Relaxed structures from a DFT study of a Si dangling bond (backed by three C) near the interface of Al2O3 on 4H-SiC(0001)

They can include metastable forms and reference structures, such as a clean host or a free molecule. Learned potentials proposed many of the starting structures, and made any amorphous part.

A reaction's end (Al50C75H4O81Si75), relaxed in r2SCAN:
285
Lattice="11.0974 0 0 -0.4268 11.0892 0 0.2194 0.2714 24.2736" pbc="T T T"
C 8.169 0.784 0.12
C 10.318 3.067 0.219
C 7.305 3.734 0.21
C 4.273 4.426 0.173
C 6.476 6.644 0.221
C 0.429 8.194 0.204
C 5.576 9.616 0.177
C 0.048 0.077 0.292
C 5.165 1.504 0.312
C 3.421 7.501 0.276
C 8.668 8.901 0.258
C 2.579 10.464 0.283
C 2.204 2.324 0.375
C 1.283 5.224 0.375
C 9.451 5.967 0.424
Si 6.476 0.253 0.801
Si 8.597 2.508 0.789
Si 5.599 3.258 0.839
Si 4.731 6.177 0.763
Si 6.882 8.388 0.788
Si 0.449 1.828 0.882
Si 7.722 5.437 0.899
Si 1.694 7.003 0.865
Si 3.914 9.195 0.899
Si 0.864 9.884 0.882
Si 8.99 10.67 0.853
Si 3.482 1.06 0.98
Si 2.629 4.043 0.999
Si 9.905 7.686 0.985
Si 10.696 4.728 1.05
C 6.461 0.286 2.722
C 8.592 2.511 2.723
C 5.595 3.258 2.747
C 4.728 6.214 2.704
C 6.899 8.428 2.711
C 3.465 1.048 2.824
C 0.484 1.793 2.777
C 2.611 4.014 2.845
C 7.725 5.46 2.786
C 1.743 6.957 2.773
C 9.874 7.695 2.84
C 3.883 9.193 2.774
C 0.907 9.914 2.774
C 9.015 10.657 2.753
C 10.71 4.73 2.881
Si 1.749 0.547 3.416
Si 9.861 1.292 3.393
Si 6.885 2.018 3.363
Si 3.906 2.779 3.433
Si 8.989 4.224 3.431
Si 6.011 4.986 3.386
Si 3.04 5.749 3.414
Si 8.153 7.193 3.405
Si 5.178 7.937 3.357
Si 2.179 8.681 3.41
Si 10.292 9.43 3.417
Si 7.309 10.151 3.375
Si 4.337 10.9 3.411
Si 0.903 3.501 3.459
Si 0.053 6.468 3.46
C 1.754 0.547 5.306
C 9.865 1.293 5.294
C 6.877 2.022 5.274
C 3.897 2.769 5.316
C 0.907 3.501 5.335
C 9.001 4.237 5.318
C 6.015 4.988 5.286
C 3.04 5.734 5.308
C 0.053 6.463 5.336
C 8.153 7.202 5.299
C 5.172 7.94 5.269
C 2.184 8.679 5.304
C 10.294 9.43 5.305
C 7.305 10.153 5.278
C 4.322 10.898 5.298
Si 6.455 0.296 5.914
Si 3.465 1.04 5.926
Si 0.475 1.775 5.938
Si 8.575 2.514 5.928
Si 5.608 3.262 5.92
Si 2.617 4.004 5.939
Si 10.715 4.734 5.946
Si 7.723 5.478 5.925
Si 4.747 6.222 5.925
Si 1.76 6.957 5.946
Si 9.862 7.702 5.93
Si 6.874 8.433 5.919
Si 3.895 9.171 5.922
Si 0.905 9.91 5.932
Si 9.008 10.656 5.92
C 6.446 0.294 7.8
C 3.465 1.041 7.809
C 0.48 1.773 7.821
C 8.572 2.516 7.817
C 5.611 3.267 7.808
C 2.617 4 7.824
C 10.717 4.733 7.828
C 7.734 5.485 7.808
C 4.749 6.222 7.816
C 1.76 6.948 7.83
C 9.864 7.704 7.807
C 6.871 8.434 7.809
C 3.89 9.172 7.818
C 0.909 9.902 7.817
C 9.006 10.657 7.805
Si 8.14 0.787 8.442
Si 5.177 1.538 8.428
Si 2.192 2.273 8.449
Si 10.283 2.999 8.441
Si 4.328 4.494 8.444
Si 9.439 5.985 8.448
Si 8.577 8.93 8.443
Si 10.723 11.13 8.438
Si 7.312 3.775 8.458
Si 1.33 5.222 8.462
Si 6.459 6.707 8.46
Si 3.466 7.448 8.458
Si 0.474 8.175 8.454
Si 5.596 9.66 8.462
Si 2.611 10.411 8.454
C 8.118 0.781 10.338
C 5.176 1.551 10.3
C 10.27 2.986 10.323
C 4.328 4.488 10.34
C 9.456 6.001 10.32
C 6.466 6.702 10.348
C 0.482 8.163 10.349
C 8.572 8.937 10.321
C 10.727 11.116 10.322
C 2.198 2.279 10.36
C 7.321 3.796 10.375
C 1.329 5.205 10.366
C 3.456 7.442 10.357
C 5.585 9.654 10.369
C 2.61 10.422 10.36
Si 0.475 1.761 10.908
Si 8.553 2.502 10.903
Si 5.62 3.266 10.928
Si 10.691 4.728 10.947
Si 8.996 10.655 10.913
Si 6.404 0.294 10.983
Si 3.488 1.065 10.962
Si 2.624 4.002 10.952
Si 7.787 5.539 11.04
Si 4.763 6.218 10.954
Si 1.751 6.919 10.971
Si 9.857 7.722 10.966
Si 6.873 8.422 11.004
Si 3.877 9.164 10.963
Si 0.906 9.882 10.956
H 0.505 1.716 12.383
H 4.73 6.191 12.446
O 10.588 4.673 12.532
O 9.071 10.738 12.549
O 6.181 0.347 12.615
O 3.631 1.155 12.64
O 8.43 2.444 12.565
O 5.607 3.197 12.601
O 2.772 4.018 12.634
O 1.831 6.872 12.636
O 9.747 7.9 12.621
O 6.91 8.286 12.603
O 3.754 9.255 12.617
O 0.887 9.688 12.602
O 8.009 5.698 12.674
Al 4.249 10.83 13.48
Al 4.009 2.906 13.567
Al 8.116 7.434 13.564
Al 9.352 4.127 13.66
Al 2.007 8.492 13.68
Al 10.167 9.444 13.695
Al 9.565 1.059 13.752
Al 6.903 2.368 13.756
Al 2.551 5.434 13.93
O 10.322 2.636 14.136
O 10.487 11.136 14.408
O 7.962 1.035 14.609
O 5.139 1.954 14.64
O 7.735 3.777 14.595
O 8.697 8.919 14.62
O 2.715 10.155 14.601
O 3.934 4.404 14.731
O 2.877 7.097 14.731
O 0.468 8.762 14.777
O 2.04 1.706 14.875
Al 1.101 11.079 14.87
O 1.263 4.57 14.96
O 9.759 5.249 15.049
Al 0.704 2.822 15.053
O 5.156 10.46 15.134
O 7.616 6.83 15.241
Al 7.936 5.146 15.73
Al 6.685 11.185 15.78
Al 0.133 5.509 15.978
Al 3.826 9.623 16.066
Al 8.144 8.392 16.223
Al 4.739 1.393 16.252
Al 4.441 4.411 16.418
Al 2.84 7.174 16.489
O 10.957 2.402 16.631
O 0.975 6.902 16.635
Al 0.371 8.629 16.603
O 0.589 10.691 16.613
O 6.232 4.396 16.758
O 4.533 8.011 16.823
O 6.399 1.389 16.895
O 2.313 8.895 16.851
O 7.365 10.02 16.901
O 3.473 11.131 17.024
O 4.052 2.791 17.137
O 9.702 8.468 17.152
O 8.883 5.07 17.317
O 3.253 5.546 17.268
Al 0.232 0.955 17.559
O 0.341 4.715 17.635
Al 6.849 2.956 17.69
Al 10.035 3.579 17.749
O 7.29 7.451 17.717
Al 1.921 10.456 17.854
O 8.528 2.63 18.084
Al 5.626 7.782 18.205
O 1.844 1.115 18.374
Al 1.874 5.182 18.41
Al 8.642 6.482 18.36
O 9.657 11.23 18.54
Al 3.278 2.13 18.58
O 0.579 9.077 18.616
Al 7.119 10.316 18.684
O 5.54 9.486 18.888
Al 9.898 9.081 18.978
O 10.63 2.624 19.232
O 2.377 3.571 19.203
Al 9.148 1.468 19.398
O 6.161 3.463 19.355
O 9.823 7.244 19.42
O 2.69 10.012 19.353
O 4.6 1.194 19.473
O 5.357 6.462 19.514
O 7.367 0.816 19.554
O 8.184 9.303 19.611
O 1.69 6.446 19.68
Al 4.305 10.475 19.671
O 8.133 5.512 19.765
Al 1.78 8.427 19.829
Al 6.472 5.118 19.942
Al 1.011 2.843 20.109
Al 5.921 2.049 20.451
O 3.383 8.137 20.599
Al 9.433 6.288 20.922
O 10.205 9.704 20.945
O 1.517 1.37 21.037
Al 4.424 6.896 21.059
O 9.618 1.165 21.199
O 0.677 4.185 21.184
Al 1.505 5.817 21.426
Al 8.516 9.187 21.407
O 4.514 10.333 21.435
Al 11.156 0.265 21.486
O 1.366 9.091 21.518
O 4.424 2.558 21.602
O 3.421 5.473 21.599
O 11.022 6.846 21.734
O 8.282 7.397 21.711
O 7.206 2.34 21.79
O 6.445 5.147 21.781
O 5.729 7.882 21.852
O 9.249 4.69 22.014
Al 3.025 9.335 22.038
O 7.27 10.362 21.967
Al 2.984 1.443 22.122
Al 8.262 0.944 22.38
Al 7.657 3.957 22.518
Al -0.005 8.524 22.528
Al 5.754 9.601 22.485
Al 3.938 4.066 22.613
Al 6.884 6.786 22.567
Al 10.844 4.201 22.733
O 2.753 10.961 23.031
O 0.387 0.351 23.14
O 3.516 8.04 23.12
O 9.366 9.147 23.116
O 2.601 2.818 23.173
O 1.228 5.256 23.218
H 5.358 1.767 23.492
H 9.723 6.285 23.61

A reaction's end (Al50C75H4O81Si75), relaxed in r2SCAN:
285
Lattice="11.0974 0 0 -0.4268 11.0892 0 0.2194 0.2714 24.2736" pbc="T T T"
C 8.169 0.783 0.119
C 10.317 3.065 0.217
C 7.305 3.733 0.209
C 4.272 4.424 0.17
C 6.475 6.642 0.219
C 0.428 8.193 0.203
C 5.576 9.614 0.175
C 0.048 0.076 0.29
C 5.165 1.502 0.309
C 3.42 7.499 0.272
C 8.667 8.9 0.258
C 2.578 10.463 0.28
C 2.204 2.322 0.372
C 1.283 5.222 0.372
C 9.451 5.965 0.422
Si 6.476 0.251 0.799
Si 8.597 2.507 0.787
Si 5.598 3.256 0.836
Si 4.73 6.175 0.759
Si 6.882 8.386 0.786
Si 0.449 1.826 0.88
Si 7.722 5.436 0.897
Si 1.694 7.002 0.862
Si 3.913 9.193 0.895
Si 0.863 9.883 0.88
Si 8.99 10.669 0.853
Si 3.482 1.058 0.977
Si 2.628 4.041 0.996
Si 10.695 4.726 1.048
Si 9.904 7.685 0.984
C 6.461 0.284 2.72
C 8.592 2.509 2.722
C 5.594 3.255 2.744
C 4.728 6.212 2.7
C 6.898 8.426 2.708
C 3.464 1.046 2.822
C 0.483 1.791 2.776
C 2.61 4.012 2.843
C 7.725 5.459 2.784
C 1.741 6.955 2.771
C 9.872 7.694 2.839
C 3.882 9.192 2.771
C 0.905 9.912 2.773
C 9.014 10.655 2.753
C 10.71 4.728 2.879
Si 1.748 0.545 3.415
Si 9.861 1.29 3.392
Si 6.885 2.015 3.361
Si 3.905 2.777 3.431
Si 8.988 4.222 3.43
Si 6.011 4.982 3.381
Si 3.039 5.746 3.409
Si 8.151 7.191 3.404
Si 5.178 7.935 3.352
Si 2.178 8.679 3.407
Si 10.291 9.428 3.416
Si 7.308 10.149 3.375
Si 4.336 10.899 3.407
Si 0.902 3.499 3.458
Si 0.051 6.465 3.456
C 1.754 0.544 5.306
C 9.864 1.29 5.293
C 6.877 2.018 5.271
C 3.896 2.768 5.315
C 0.906 3.5 5.335
C 9.001 4.235 5.317
C 6.017 4.983 5.278
C 3.039 5.731 5.303
C 0.049 6.461 5.332
C 8.15 7.199 5.298
C 5.172 7.936 5.264
C 2.183 8.676 5.302
C 10.293 9.428 5.305
C 7.304 10.149 5.279
C 4.322 10.898 5.294
Si 6.455 0.294 5.913
Si 3.465 1.039 5.923
Si 0.474 1.773 5.937
Si 8.574 2.512 5.926
Si 5.609 3.26 5.918
Si 2.616 4.003 5.94
Si 10.713 4.732 5.947
Si 7.721 5.475 5.925
Si 4.751 6.215 5.91
Si 1.756 6.951 5.937
Si 9.858 7.699 5.928
Si 6.871 8.429 5.922
Si 3.898 9.171 5.913
Si 0.905 9.907 5.933
Si 9.006 10.653 5.92
C 6.444 0.293 7.801
C 3.464 1.042 7.807
C 0.479 1.771 7.821
C 8.571 2.514 7.816
C 5.613 3.265 7.803
C 2.617 4.002 7.827
C 10.714 4.733 7.83
C 7.73 5.481 7.808
C 4.761 6.204 7.799
C 1.761 6.94 7.821
C 9.857 7.701 7.806
C 6.864 8.428 7.815
C 3.896 9.167 7.809
C 0.909 9.898 7.821
C 9.004 10.653 7.806
Si 8.139 0.786 8.441
Si 5.177 1.54 8.426
Si 2.19 2.276 8.449
Si 10.281 2.998 8.439
Si 9.431 5.981 8.449
Si 3.492 7.419 8.392
Si 8.569 8.928 8.446
Si 10.72 11.128 8.44
Si 7.31 3.773 8.457
Si 4.333 4.491 8.454
Si 1.328 5.22 8.464
Si 6.451 6.697 8.476
Si 0.462 8.169 8.452
Si 5.597 9.66 8.463
Si 2.613 10.415 8.453
H 2.571 8.272 9.786
C 8.118 0.787 10.336
C 5.171 1.556 10.298
C 10.264 2.986 10.32
C 4.323 4.499 10.337
C 9.441 6.003 10.321
C 3.294 7.592 10.298
C 8.553 8.942 10.323
C 10.72 11.118 10.325
C 2.188 2.29 10.356
C 7.315 3.798 10.375
C 1.315 5.201 10.375
C 6.429 6.701 10.358
C 0.446 8.164 10.36
C 5.589 9.67 10.377
C 2.605 10.447 10.371
Si 0.47 1.766 10.908
Si 8.55 2.507 10.9
Si 5.611 3.273 10.927
Si 10.672 4.723 10.947
Si 8.988 10.657 10.917
Si 6.409 0.314 10.987
Si 3.478 1.085 10.959
Si 2.627 4.007 10.956
Si 7.768 5.545 11.041
Si 1.673 6.897 11.021
Si 9.826 7.729 10.971
Si 6.858 8.417 11.011
Si 3.902 9.235 11.012
Si 0.894 9.89 10.969
Si 4.789 6.163 11.232
H 0.502 1.717 12.381
O 10.566 4.673 12.53
O 6.197 0.397 12.623
O 3.622 1.17 12.634
O 8.436 2.444 12.563
O 5.6 3.194 12.602
O 2.757 4.001 12.638
O 9.733 7.903 12.626
O 6.91 8.307 12.611
O 3.783 9.307 12.647
O 0.887 9.686 12.612
O 9.071 10.741 12.552
O 7.99 5.711 12.674
O 1.78 6.881 12.669
Al 4.259 10.89 13.511
Al 3.993 2.902 13.569
Al 8.103 7.438 13.569
Al 6.904 2.345 13.734
Al 9.347 4.114 13.666
Al 1.99 8.502 13.71
Al 10.162 9.443 13.706
Al 9.573 1.058 13.757
Al 2.601 5.457 13.906
O 10.331 2.635 14.134
O 10.495 11.135 14.409
O 7.969 1.032 14.611
O 5.109 1.903 14.623
O 7.73 3.767 14.59
O 8.688 8.927 14.628
O 2.706 10.174 14.617
O 3.948 4.399 14.73
O 2.887 7.12 14.733
O 0.456 8.751 14.789
O 2.047 1.727 14.87
O 1.283 4.589 14.947
Al 1.105 11.105 14.882
Al 0.714 2.845 15.047
O 9.763 5.232 15.057
O 5.166 10.455 15.144
O 7.623 6.828 15.247
Al 7.933 5.139 15.729
Al 6.693 11.185 15.786
Al 0.148 5.515 15.966
Al 3.828 9.625 16.069
Al 8.144 8.392 16.23
Al 4.741 1.393 16.26
Al 4.445 4.416 16.418
Al 2.846 7.18 16.492
O 10.965 2.41 16.625
O 0.984 6.903 16.643
Al 0.373 8.629 16.615
O 0.593 10.705 16.618
O 6.236 4.398 16.756
O 4.534 8.014 16.831
O 6.403 1.397 16.89
O 2.315 8.901 16.857
O 7.369 10.023 16.911
O 3.48 11.132 17.033
O 4.058 2.795 17.138
O 9.702 8.469 17.156
O 8.875 5.068 17.32
O 3.258 5.55 17.267
Al 0.236 0.97 17.567
O 0.343 4.72 17.627
Al 6.855 2.962 17.689
Al 10.037 3.584 17.74
O 7.29 7.453 17.722
Al 1.924 10.464 17.857
O 8.533 2.629 18.081
Al 5.627 7.785 18.212
O 1.851 1.126 18.377
Al 1.873 5.19 18.405
Al 8.642 6.481 18.361
O 9.663 11.232 18.544
Al 3.285 2.139 18.583
O 0.579 9.078 18.615
Al 7.118 10.318 18.691
O 5.541 9.489 18.894
Al 9.898 9.084 18.979
O 10.638 2.621 19.22
O 2.38 3.579 19.202
Al 9.151 1.469 19.396
O 6.164 3.464 19.354
O 9.822 7.244 19.422
O 2.684 10.022 19.361
O 4.604 1.197 19.473
O 5.358 6.462 19.517
O 7.369 0.82 19.554
O 8.185 9.305 19.615
O 1.69 6.45 19.68
Al 4.303 10.478 19.672
O 8.133 5.512 19.768
Al 1.781 8.428 19.828
Al 6.473 5.12 19.943
Al 1.015 2.844 20.104
Al 5.926 2.05 20.449
O 3.389 8.143 20.591
Al 9.432 6.288 20.923
O 10.207 9.706 20.947
O 1.518 1.372 21.036
Al 4.422 6.898 21.06
O 9.619 1.17 21.198
O 0.675 4.184 21.181
Al 1.503 5.817 21.424
Al 8.518 9.188 21.409
O 4.515 10.337 21.437
Al 11.156 0.268 21.484
O 1.368 9.083 21.517
O 4.424 2.56 21.599
O 3.419 5.475 21.599
O 11.02 6.845 21.735
O 8.282 7.398 21.712
O 7.206 2.341 21.79
O 6.443 5.147 21.782
O 5.729 7.884 21.852
O 9.249 4.69 22.015
Al 3.026 9.336 22.035
O 7.272 10.364 21.966
Al 2.985 1.443 22.119
Al 8.263 0.946 22.378
Al 7.657 3.958 22.517
Al -0.006 8.524 22.526
Al 5.756 9.603 22.483
Al 3.937 4.066 22.611
Al 6.883 6.786 22.566
Al 10.843 4.198 22.73
O 2.75 10.961 23.029
O 0.384 0.352 23.139
O 3.514 8.037 23.116
O 9.366 9.148 23.116
O 2.6 2.818 23.17
O 1.227 5.252 23.216
H 5.359 1.765 23.489
H 9.724 6.285 23.608

A reaction's end (Al50C75H4O81Si75), relaxed in HSE06:
285
Lattice="11.0974 0 0 -0.4268 11.0892 0 0.2194 0.2714 24.2736" pbc="T T T"
C 8.167 0.789 0.126
C 10.316 3.075 0.226
C 7.304 3.739 0.217
C 4.273 4.431 0.183
C 6.476 6.648 0.229
C 0.427 8.201 0.209
C 5.576 9.619 0.187
C 0.047 0.082 0.29
C 5.165 1.51 0.322
C 3.42 7.51 0.281
C 8.669 8.904 0.256
C 2.579 10.472 0.275
C 2.206 2.33 0.374
C 1.281 5.228 0.369
C 9.451 5.971 0.431
Si 6.475 0.257 0.81
Si 8.597 2.513 0.796
Si 5.598 3.263 0.85
Si 4.729 6.184 0.773
Si 6.885 8.394 0.797
Si 0.45 1.833 0.885
Si 7.722 5.441 0.908
Si 1.694 7.008 0.87
Si 3.911 9.203 0.908
Si 0.865 9.892 0.887
Si 8.991 10.673 0.859
Si 3.48 1.065 0.989
Si 2.626 4.048 1.005
Si 9.905 7.693 0.992
Si 10.697 4.733 1.058
C 6.461 0.291 2.728
C 8.592 2.516 2.727
C 4.728 6.22 2.709
C 6.899 8.432 2.716
C 3.465 1.053 2.832
C 0.484 1.797 2.779
C 5.595 3.264 2.754
C 7.725 5.465 2.792
C 1.742 6.962 2.776
C 9.874 7.701 2.846
C 3.882 9.2 2.781
C 0.907 9.919 2.778
C 9.015 10.662 2.757
C 2.61 4.02 2.85
C 10.711 4.736 2.887
Si 1.748 0.552 3.42
Si 9.862 1.297 3.394
Si 6.885 2.023 3.367
Si 3.906 2.784 3.437
Si 8.989 4.229 3.434
Si 6.01 4.991 3.39
Si 3.039 5.755 3.417
Si 8.153 7.199 3.409
Si 5.178 7.943 3.36
Si 2.179 8.686 3.413
Si 10.292 9.436 3.419
Si 7.309 10.156 3.378
Si 4.337 10.906 3.416
Si 0.903 3.505 3.462
Si 0.054 6.473 3.462
C 1.755 0.552 5.307
C 9.865 1.298 5.294
C 6.878 2.027 5.274
C 3.897 2.775 5.318
C 0.907 3.506 5.336
C 9.002 4.241 5.319
C 6.015 4.994 5.287
C 3.039 5.739 5.309
C 0.053 6.469 5.337
C 8.153 7.207 5.299
C 5.172 7.945 5.269
C 2.184 8.684 5.305
C 10.294 9.436 5.305
C 7.305 10.159 5.278
C 4.322 10.904 5.301
Si 6.456 0.302 5.913
Si 3.465 1.045 5.925
Si 0.476 1.78 5.937
Si 8.575 2.519 5.926
Si 5.609 3.268 5.919
Si 2.616 4.01 5.938
Si 10.715 4.739 5.945
Si 7.724 5.483 5.923
Si 4.747 6.228 5.924
Si 1.76 6.962 5.946
Si 9.862 7.708 5.927
Si 6.874 8.439 5.917
Si 3.895 9.176 5.921
Si 0.905 9.915 5.931
Si 9.008 10.662 5.918
C 6.446 0.299 7.798
C 3.465 1.047 7.807
C 0.481 1.778 7.819
C 8.572 2.521 7.814
C 5.613 3.272 7.806
C 2.617 4.006 7.822
C 10.718 4.738 7.826
C 7.735 5.49 7.804
C 4.748 6.228 7.812
C 1.76 6.952 7.828
C 9.864 7.71 7.803
C 6.871 8.44 7.804
C 3.889 9.178 7.816
C 0.91 9.907 7.814
C 9.006 10.662 7.802
Si 8.14 0.792 8.438
Si 5.178 1.543 8.422
Si 2.193 2.279 8.446
Si 10.283 3.004 8.434
Si 4.329 4.499 8.438
Si 9.439 5.99 8.442
Si 0.474 8.181 8.45
Si 8.577 8.935 8.436
Si 10.723 11.134 8.433
Si 7.314 3.781 8.454
Si 1.33 5.227 8.46
Si 6.46 6.713 8.452
Si 3.465 7.454 8.453
Si 5.597 9.666 8.456
Si 2.611 10.416 8.45
C 8.117 0.786 10.333
C 5.178 1.557 10.293
C 10.271 2.99 10.313
C 4.33 4.493 10.332
C 9.457 6.007 10.313
C 6.465 6.709 10.335
C 3.455 7.448 10.349
C 0.483 8.167 10.342
C 8.572 8.942 10.312
C 10.728 11.12 10.314
C 2.199 2.285 10.355
C 7.325 3.804 10.369
C 1.328 5.209 10.365
C 5.585 9.659 10.361
C 2.61 10.43 10.355
Si 0.474 1.766 10.896
Si 8.555 2.507 10.895
Si 5.625 3.271 10.916
Si 2.628 4.008 10.944
Si 10.686 4.729 10.938
Si 4.764 6.225 10.939
Si 0.907 9.885 10.949
Si 8.998 10.66 10.902
Si 6.402 0.298 10.975
Si 3.49 1.072 10.956
Si 7.786 5.551 11.031
Si 1.752 6.925 10.964
Si 9.856 7.729 10.956
Si 6.874 8.427 10.992
Si 3.877 9.171 10.953
H 0.497 1.719 12.371
H 4.736 6.199 12.429
O 10.568 4.661 12.52
O 9.076 10.739 12.535
O 6.175 0.35 12.605
O 3.637 1.166 12.633
O 8.439 2.445 12.558
O 5.62 3.198 12.588
O 2.789 4.024 12.626
O 1.835 6.881 12.626
O 9.746 7.906 12.608
O 6.91 8.295 12.59
O 3.754 9.264 12.605
O 0.888 9.686 12.593
O 7.993 5.725 12.657
Al 4.035 2.917 13.548
Al 8.111 7.433 13.548
Al 4.244 10.835 13.47
Al 9.564 1.042 13.746
Al 6.91 2.364 13.747
Al 9.367 4.088 13.663
Al 2.011 8.491 13.667
Al 10.162 9.438 13.682
Al 2.555 5.419 13.932
O 10.332 2.609 14.134
O 10.471 11.115 14.41
O 7.958 1.03 14.599
O 5.145 1.963 14.633
O 7.746 3.774 14.581
O 8.698 8.908 14.611
O 2.718 10.139 14.595
O 3.937 4.396 14.727
O 2.874 7.082 14.722
O 0.478 8.784 14.771
O 2.018 1.658 14.891
Al 1.083 11.034 14.874
O 1.269 4.541 14.956
Al 0.706 2.79 15.061
O 9.775 5.209 15.054
O 5.141 10.483 15.139
O 7.64 6.821 15.235
Al 7.967 5.139 15.717
Al 6.683 11.188 15.778
Al 0.147 5.481 15.978
Al 3.814 9.621 16.063
Al 4.74 1.375 16.238
Al 8.153 8.385 16.216
Al 4.44 4.389 16.415
Al 2.836 7.164 16.48
O 10.956 2.391 16.641
O 0.969 6.892 16.612
Al 0.373 8.621 16.598
O 0.578 10.671 16.625
O 6.225 4.374 16.759
O 4.524 8.012 16.823
O 2.304 8.883 16.845
O 6.398 1.385 16.892
O 7.364 10.017 16.893
O 3.465 11.124 17.025
O 4.047 2.77 17.132
O 9.706 8.463 17.151
O 8.887 5.069 17.317
O 3.25 5.535 17.262
Al 0.232 0.944 17.566
O 0.348 4.705 17.636
Al 6.847 2.949 17.695
O 7.289 7.451 17.71
Al 10.038 3.571 17.755
Al 1.917 10.438 17.858
O 8.528 2.631 18.091
Al 5.626 7.785 18.2
O 1.841 1.092 18.384
Al 1.881 5.165 18.414
Al 8.635 6.478 18.359
O 9.653 11.229 18.543
Al 3.276 2.106 18.574
O 0.58 9.064 18.629
Al 7.127 10.314 18.68
O 5.548 9.483 18.889
Al 9.897 9.067 18.976
O 10.63 2.621 19.24
O 2.374 3.55 19.202
O 2.702 9.985 19.345
Al 9.148 1.462 19.401
O 6.16 3.462 19.362
O 9.814 7.239 19.42
O 7.371 0.812 19.549
O 4.598 1.186 19.484
O 5.359 6.462 19.515
O 8.193 9.307 19.614
O 1.696 6.429 19.683
Al 4.309 10.466 19.676
O 8.129 5.514 19.766
Al 1.78 8.42 19.842
Al 6.472 5.118 19.947
Al 1.01 2.837 20.12
Al 5.915 2.052 20.457
O 3.371 8.121 20.622
Al 9.427 6.293 20.925
O 10.205 9.697 20.968
O 1.514 1.369 21.055
Al 4.427 6.887 21.061
O 9.613 1.156 21.204
O 0.68 4.178 21.199
Al 1.505 5.81 21.428
Al 8.514 9.189 21.414
O 4.506 10.32 21.441
Al 11.149 0.262 21.5
O 1.367 9.093 21.526
O 4.418 2.554 21.613
O 3.423 5.469 21.609
O 11.022 6.845 21.733
O 8.278 7.4 21.713
O 7.203 2.34 21.792
O 6.446 5.147 21.784
O 5.725 7.873 21.859
O 9.246 4.697 22.018
Al 3.024 9.327 22.049
O 7.261 10.358 21.972
Al 2.983 1.442 22.137
Al 8.254 0.941 22.383
Al 7.657 3.958 22.523
Al -0.013 8.529 22.53
Al 5.746 9.591 22.495
Al 3.94 4.064 22.626
Al 6.884 6.784 22.574
Al 10.839 4.219 22.742
O 2.758 10.963 23.049
O 3.532 8.058 23.145
O 9.353 9.14 23.132
O 0.378 0.339 23.152
O 2.609 2.814 23.193
O 1.225 5.265 23.229
H 5.357 1.777 23.503
H 9.721 6.29 23.616
